Relaxed structures: RbNa2Au3Bi2

One point defect at a time was put into RbNa2Au3Bi2: Na vacancy; Rb vacancy. The perfect cell has 32 atoms. Its lattice was held, and the atoms relaxed.

RbNa2Au3Bi2 (R-3m), relaxed in r2SCAN (VASP):
{"group": "R-3m", "cell": {"a": 5.91, "c": 22.444}, "sites": [["Au", "9d", 0, 0.5, 0.5], ["Bi", "6c", 0, 0, 0.265], ["Na", "6c", 0, 0, 0.4289], ["Rb", "3a", 0, 0, 0]]}

RbNa2Au3Bi2 (R-3m), relaxed in vdW-DF3-opt2 (Quantum ESPRESSO):
{"group": "R-3m", "cell": {"a": 5.887, "c": 22.092}, "sites": [["Au", "9d", 0, 0.5, 0.5], ["Bi", "6c", 0, 0, 0.2678], ["Na", "6c", 0, 0, 0.4283], ["Rb", "3a", 0, 0, 0]]}

RbNa2Au3Bi2 (R-3m), relaxed in r2SCAN-L (VASP):
{"group": "R-3m", "cell": {"a": 5.941, "c": 22.362}, "sites": [["Au", "9d", 0, 0.5, 0.5], ["Bi", "6c", 0, 0, 0.2665], ["Na", "6c", 0, 0, 0.4272], ["Rb", "3a", 0, 0, 0]]}

RbNa2Au3Bi2 (R-3m), relaxed in PBEsol+D3 (SIESTA):
{"group": "R-3m", "cell": {"a": 5.76, "c": 21.552}, "sites": [["Au", "9d", 0, 0.5, 0.5], ["Bi", "6c", 0, 0, 0.2714], ["Na", "6c", 0, 0, 0.4287], ["Rb", "3a", 0, 0, 0]]}

A neutral Na vacancy in RbNa2Au3Bi2 (R-3m), 32-atom cell, relaxed in r2SCAN (VASP):
{"group": "R3m", "cell": {"a": 11.82, "c": 22.444}, "sites": [["Au", "9b", 0.0821, 0.1643, 0.1623], ["Au", "9b", 0.1637, 0.0818, 0.8334], ["Au", "18c", 0.0003, 0.2618, 0.4993], ["Bi", "3a", 0, 0, 0.2622], ["Bi", "3a", 0, 0, 0.7331], ["Bi", "9b", 0.0016, 0.5008, 0.2636], ["Bi", "9b", 0.1706, 0.3412, 0.0673], ["Na", "3a", 0, 0, 0.4806], ["Na", "9b", 0.0008, 0.5004, 0.5701], ["Na", "9b", 0.0016, 0.5008, 0.4263], ["Rb", "3a", 0, 0, 0.0004], ["Rb", "9b", 0.1676, 0.3353, 0.3299]]}

A neutral Na vacancy in RbNa2Au3Bi2 (R-3m), 32-atom cell, relaxed in PBEsol (VASP):
{"group": "R3m", "cell": {"a": 11.637, "c": 22.128}, "sites": [["Au", "9b", 0.0825, 0.1649, 0.1629], ["Au", "9b", 0.1644, 0.0822, 0.8337], ["Au", "18c", 0.0001, 0.2589, 0.4997], ["Bi", "3a", 0, 0, 0.2645], ["Bi", "3a", 0, 0, 0.7318], ["Bi", "9b", 0.0024, 0.5012, 0.2658], ["Bi", "9b", 0.1708, 0.3415, 0.0655], ["Na", "3a", 0, 0, 0.4693], ["Na", "9b", 0.0011, 0.5005, 0.4268], ["Na", "9b", 0.0012, 0.5006, 0.5709], ["Rb", "3a", 0, 0, 0.0005], ["Rb", "9b", 0.1681, 0.3362, 0.3298]]}

A neutral Na vacancy in RbNa2Au3Bi2 (R-3m), 32-atom cell, relaxed in vdW-DF3-opt2 (Quantum ESPRESSO):
{"group": "R3m", "cell": {"a": 11.774, "c": 22.092}, "sites": [["Au", "9b", 0.0822, 0.1643, 0.1624], ["Au", "9b", 0.1639, 0.082, 0.8332], ["Au", "18c", 0.0001, 0.2606, 0.4994], ["Bi", "3a", 0, 0, 0.2653], ["Bi", "3a", 0, 0, 0.7301], ["Bi", "9b", 0.0018, 0.5009, 0.2664], ["Bi", "9b", 0.1708, 0.3416, 0.0645], ["Na", "3a", 0, 0, 0.4784], ["Na", "9b", 0.0007, 0.5004, 0.5709], ["Na", "9b", 0.0012, 0.5006, 0.4262], ["Rb", "3a", 0, 0, 0.0004], ["Rb", "9b", 0.1677, 0.3355, 0.3298]]}

A neutral Na vacancy in RbNa2Au3Bi2 (R-3m), 32-atom cell, relaxed in PBEsol+D3 (SIESTA):
{"group": "R3m", "cell": {"a": 11.52, "c": 21.552}, "sites": [["Au", "9b", 0.0826, 0.1651, 0.6629], ["Au", "9b", 0.1647, 0.0823, 0.3333], ["Au", "18c", 0.0001, 0.2574, 0.9995], ["Bi", "3a", 0, 0, 0.2267], ["Bi", "3a", 0, 0, 0.7694], ["Bi", "9b", 0.0029, 0.5014, 0.7703], ["Bi", "9b", 0.1712, 0.3424, 0.5608], ["Na", "3a", 0, 0, 0.9738], ["Na", "9b", 0.0004, 0.5002, 0.9269], ["Na", "9b", 0.0015, 0.5008, 0.0704], ["Rb", "3a", 0, 0, 0.5], ["Rb", "9b", 0.168, 0.3361, 0.8296]]}

A neutral Rb vacancy in RbNa2Au3Bi2 (R-3m), 32-atom cell, relaxed in r2SCAN (VASP):
{"group": "R-3m", "cell": {"a": 11.82, "c": 22.444}, "sites": [["Au", "18g", 0, 0.2473, 0.5], ["Au", "18h", 0.0839, 0.1678, 0.1721], ["Bi", "6c", 0, 0, 0.2696], ["Bi", "18h", 0.0102, 0.5051, 0.7364], ["Na", "6c", 0, 0, 0.4287], ["Na", "18h", 0.014, 0.507, 0.5734], ["Rb", "9e", 0, 0.5, 0]]}

A neutral Rb vacancy in RbNa2Au3Bi2 (R-3m), 32-atom cell, relaxed in PBEsol (VASP):
{"group": "R-3m", "cell": {"a": 11.637, "c": 22.128}, "sites": [["Au", "18g", 0, 0.2487, 0.5], ["Au", "18h", 0.0836, 0.1672, 0.1709], ["Bi", "6c", 0, 0, 0.2708], ["Bi", "18h", 0.0092, 0.5046, 0.7341], ["Na", "6c", 0, 0, 0.4285], ["Na", "18h", 0.0108, 0.5054, 0.5736], ["Rb", "9e", 0, 0.5, 0]]}

A neutral Rb vacancy in RbNa2Au3Bi2 (R-3m), 32-atom cell, relaxed in vdW-DF3-opt2 (Quantum ESPRESSO):
{"group": "R-3m", "cell": {"a": 11.774, "c": 22.092}, "sites": [["Au", "18g", 0, 0.2453, 0.5], ["Au", "18h", 0.0841, 0.1681, 0.1746], ["Bi", "6c", 0, 0, 0.2746], ["Bi", "18h", 0.0166, 0.5083, 0.7344], ["Na", "6c", 0, 0, 0.4285], ["Na", "18h", 0.0112, 0.5056, 0.5731], ["Rb", "9e", 0, 0.5, 0]]}

A neutral Rb vacancy in RbNa2Au3Bi2 (R-3m), 32-atom cell, relaxed in PBEsol+D3 (SIESTA):
{"group": "R-3m", "cell": {"a": 11.52, "c": 21.552}, "sites": [["Au", "18g", 0, 0.2468, 0.5], ["Au", "18h", 0.0839, 0.1679, 0.1757], ["Bi", "6c", 0, 0, 0.2794], ["Bi", "18h", 0.0215, 0.5108, 0.731], ["Na", "6c", 0, 0, 0.4292], ["Na", "18h", 0.0091, 0.5045, 0.5721], ["Rb", "9e", 0, 0.5, 0]]}
